Relaxed structures: I-42d SiO2(100) on Fd-3m Gd2Ti2O7(110)

2 cells of SiO2(100) on 1 of Gd2Ti2O7(110), with [001] along [1-10]; the film is strained by +3.7% and −1.8% in the plane and +0.9% along its normal. The learned potential PET-MAD placed the film on the substrate, for up to three pairs of terminations. DFT then relaxed up to 6 Å on each side of the interface, with the rest of the substrate held and the rest of the film rigid, and the same atoms of each slab alone.

The interface (Gd24O148Si32Ti24), relaxed in r2SCAN+rVV10:
228
Lattice="7.1646 0 0 0 10.1322 0 0 0 56" pbc="T T F"
O 2.019 7.668 6.672
O 5.14 7.67 6.67
Ti 3.579 8.652 7.021
Gd 7.162 9.117 6.996
O 2.165 0.037 7.203
O 5.001 0.038 7.203
O 0.003 0.844 8.335
O -0.001 4.925 8.548
O 3.583 1.971 8.61
O 3.581 5.237 8.617
Gd 1.806 6.44 8.645
Gd 5.359 6.439 8.645
Ti 1.88 1.105 8.702
Ti 5.284 1.106 8.7
O 7.163 7.857 8.678
O 3.582 8.11 8.735
O 1.452 2.629 9.925
O 5.713 2.629 9.922
Gd 3.585 3.728 10.12
Ti 0 3.934 10.101
O 2.018 10.125 10.134
O 5.145 10.126 10.134
Gd 0.002 8.747 10.623
Ti 3.584 8.808 10.591
O 1.447 5.11 10.739
O 5.716 5.109 10.735
O 2.129 7.631 10.78
O 5.037 7.632 10.781
O 3.581 2.607 12.122
O 7.163 0.065 12.242
Gd 1.729 1.419 12.194
Gd 5.431 1.415 12.198
O 7.163 3.006 12.184
O 3.585 5.589 12.247
Ti 1.809 6.254 12.21
Ti 5.376 6.258 12.211
O 0 7.163 12.224
O 3.583 9.737 12.185
O 1.461 5.066 13.644
O 5.704 5.066 13.644
O 2.122 7.599 13.644
O 5.043 7.599 13.644
Ti 0 3.8 13.974
Gd 3.582 3.8 13.974
Gd 0 8.866 13.974
Ti 3.582 8.866 13.974
O 2.122 0 14.305
O 5.043 0 14.305
O 1.461 2.533 14.305
O 5.704 2.533 14.305
O 0 0.468 15.766
Ti 1.791 1.266 15.766
Ti 5.373 1.266 15.766
O 3.582 2.066 15.766
O 0 4.598 15.766
O 3.582 5.066 15.766
Gd 1.791 6.333 15.766
Gd 5.373 6.333 15.766
O 0 7.599 15.766
O 3.582 8.067 15.766
O 2.122 0 17.226
O 5.043 0 17.226
O 1.461 2.533 17.226
O 5.704 2.533 17.226
Ti 0 3.8 17.557
Gd 3.582 3.8 17.557
Gd 0 8.866 17.557
Ti 3.582 8.866 17.557
O 1.461 5.066 17.887
O 5.704 5.066 17.887
O 2.122 7.599 17.887
O 5.043 7.599 17.887
O 0 0 19.348
Gd 1.791 1.266 19.348
Gd 5.373 1.266 19.348
O 3.582 2.533 19.348
O 0 3.001 19.348
O 3.582 5.534 19.348
Ti 1.791 6.333 19.348
Ti 5.373 6.333 19.348
O 0 7.132 19.348
O 3.582 9.665 19.348
O 1.461 5.066 20.808
O 5.704 5.066 20.808
O 2.122 7.599 20.808
O 5.043 7.599 20.808
Ti 0 3.8 21.139
Gd 3.582 3.8 21.139
Gd 0 8.866 21.139
Ti 3.582 8.866 21.139
O 2.122 0 21.47
O 5.043 0 21.47
O 1.461 2.533 21.47
O 5.704 2.533 21.47
O 7.157 0.498 22.908
Ti 1.784 1.191 22.927
Ti 5.377 1.225 22.871
O 3.588 2.055 22.927
O 7.119 4.625 22.945
Gd 1.845 6.445 22.88
O 3.587 8.075 22.909
O 3.576 5.053 22.966
Gd 5.314 6.45 22.978
O 0.005 7.662 22.997
O 2.196 0.009 24.306
O 1.385 2.595 24.263
O 5.096 0.048 24.413
O 5.688 2.549 24.383
Gd 3.469 3.591 24.641
Ti 7.155 3.728 24.578
Gd 0.081 8.94 24.907
Ti 3.623 9.003 24.95
O 5.595 5.044 25.047
O 1.511 5.069 24.984
O 2.106 7.715 25.089
O 5.026 7.657 25.094
Ti 1.659 6.315 26.287
Gd 5.428 1.303 26.352
Ti 5.429 6.216 26.394
O 7.117 7.128 26.444
O 7.11 3.047 26.522
O 0.109 0.175 26.631
O 3.684 9.859 26.572
O 3.589 2.672 26.687
O 3.523 6.02 26.698
Gd 1.965 1.1 27.381
O 1.263 5.25 27.785
O 5.671 5.085 27.921
Ti 0.094 3.828 28.114
Gd 3.345 4.38 28.249
O 1.592 2.922 28.719
O 6.057 2.521 29.121
O 2.585 0.221 29.332
O 2.941 5.881 29.934
O 4.361 8.675 30.415
O 4.324 3.786 30.494
Si 3.491 0.002 30.572
Si 5.381 2.527 30.559
O 4.609 1.14 30.893
Si 3.652 5.14 31.093
Si 5.13 7.691 31.33
O 4.838 6.194 31.702
O 6.288 2.898 31.87
O 2.76 9.821 32.014
O 6.374 8.271 32.098
O 2.806 4.621 32.355
O 0.946 6.458 32.845
O 0.942 1.385 32.885
Si 7.107 2.604 33.219
Si 1.879 0.145 33.271
Si 1.729 5.153 33.403
Si 0.127 7.735 33.362
O 0.711 3.949 33.722
O 1.027 8.986 33.791
O 2.775 0.612 34.529
O 6.202 2.157 34.492
O 6.307 7.265 34.547
O 2.578 5.673 34.675
O 4.505 3.926 35.319
O 4.495 8.969 35.318
Si 3.621 0.113 35.798
Si 5.382 2.646 35.797
Si 3.621 5.179 35.798
Si 5.382 7.712 35.797
O 4.498 1.382 36.286
O 4.498 6.448 36.286
O 6.296 3.146 37.026
O 2.705 4.678 37.026
O 6.296 8.212 37.026
O 2.705 9.744 37.026
O 0.92 1.381 37.776
O 0.92 6.447 37.776
Si 1.8 0.113 38.262
Si 0.038 2.646 38.262
Si 1.8 5.179 38.262
Si 0.038 7.712 38.262
O 0.916 3.915 38.751
O 0.916 8.981 38.751
O 2.714 0.613 39.491
O 6.287 2.145 39.49
O 2.714 5.679 39.491
O 6.287 7.211 39.49
O 4.503 3.914 40.24
O 4.503 8.98 40.24
Si 3.621 0.113 40.726
Si 5.382 2.646 40.726
Si 3.621 5.179 40.726
Si 5.382 7.712 40.726
O 4.498 1.382 41.215
O 4.498 6.448 41.215
O 6.296 3.146 41.955
O 2.705 4.678 41.954
O 6.296 8.212 41.955
O 2.705 9.744 41.954
O 0.92 1.381 42.705
O 0.92 6.447 42.705
Si 1.8 0.113 43.19
Si 0.038 2.646 43.19
Si 1.8 5.179 43.19
Si 0.038 7.712 43.19
O 0.916 3.915 43.679
O 0.916 8.981 43.679
O 2.703 0.594 44.443
O 6.282 2.154 44.422
O 2.703 5.66 44.443
O 6.282 7.22 44.422
O 4.549 3.949 45.24
O 4.549 9.015 45.24
Si 3.654 0.148 45.66
Si 5.432 2.669 45.695
Si 3.654 5.215 45.66
Si 5.432 7.735 45.695
O 4.493 1.425 46.157
O 4.493 6.491 46.157
O 6.42 3.137 46.874
O 2.7 4.675 46.897
O 6.42 8.203 46.874
O 2.7 9.741 46.897
O 0.955 1.393 47.754
Si 1.435 4.98 47.785
O 0.955 6.459 47.754
Si 1.435 10.046 47.785
Si 6.973 2.545 48.326
Si 6.973 7.611 48.326
O 0.877 3.829 48.678
O 0.877 8.896 48.678
O 6.034 2.016 49.388
O 6.034 7.082 49.388
